Relaxed structures: BaZn2PAs

In BaZn2PAs, every Zn atom was replaced by Cd or Sn. Each began in the structure of BaZn2PAs, and the atoms and the lattice relaxed within its symmetry.

BaZn2PAs (P4mm), unstable to distortion according to a learned potential, relaxed in PBEsol (GPAW):
{"group": "P4mm", "cell": {"a": 4.187, "c": 7.188}, "sites": [["As", "1a", 0, 0, 0.7936], ["Ba", "1b", 0.5, 0.5, 0.969], ["P", "1b", 0.5, 0.5, 0.404], ["Zn", "2c", 0, 0.5, 0.5668]]}

BaCd2PAs (P4mm), unstable to distortion according to a learned potential, relaxed in r2SCAN (VASP):
{"group": "P4mm", "cell": {"a": 4.502, "c": 7.421}, "sites": [["As", "1a", 0, 0, 0.8142], ["Ba", "1b", 0.5, 0.5, 0.9673], ["Cd", "2c", 0, 0.5, 0.5647], ["P", "1b", 0.5, 0.5, 0.3893]]}

BaCd2PAs (P4mm), unstable to distortion according to a learned potential, relaxed in PBEsol (GPAW):
{"group": "P4mm", "cell": {"a": 4.438, "c": 7.346}, "sites": [["As", "1a", 0, 0, 0.8163], ["Ba", "1b", 0.5, 0.5, 0.9647], ["Cd", "2c", 0, 0.5, 0.5657], ["P", "1b", 0.5, 0.5, 0.3878]]}

BaSn2PAs (P4mm), unstable to distortion according to a learned potential, relaxed in PBEsol (GPAW):
{"group": "P4mm", "cell": {"a": 5.134, "c": 6.337}, "sites": [["As", "1a", 0, 0, 0.7649], ["Ba", "1b", 0.5, 0.5, 0.9704], ["P", "1b", 0.5, 0.5, 0.4573], ["Sn", "2c", 0, 0.5, 0.5538]]}

BaSn2PAs (P4mm), held on the lattice of BaZn2PAs, relaxed in r2SCAN (VASP):
{"group": "P4mm", "cell": {"a": 4.218, "c": 7.27}, "sites": [["As", "1a", 0, 0, 0.1197], ["Ba", "1b", 0.5, 0.5, 0.8911], ["P", "1b", 0.5, 0.5, 0.282], ["Sn", "2c", 0, 0.5, 0.5037]]}

BaSn2PAs (P4mm), held on the lattice of BaZn2PAs, relaxed in PBEsol (GPAW):
{"group": "P4mm", "cell": {"a": 4.187, "c": 7.188}, "sites": [["As", "1a", 0, 0, 0.134], ["Ba", "1b", 0.5, 0.5, 0.8846], ["P", "1b", 0.5, 0.5, 0.2745], ["Sn", "2c", 0, 0.5, 0.5036]]}
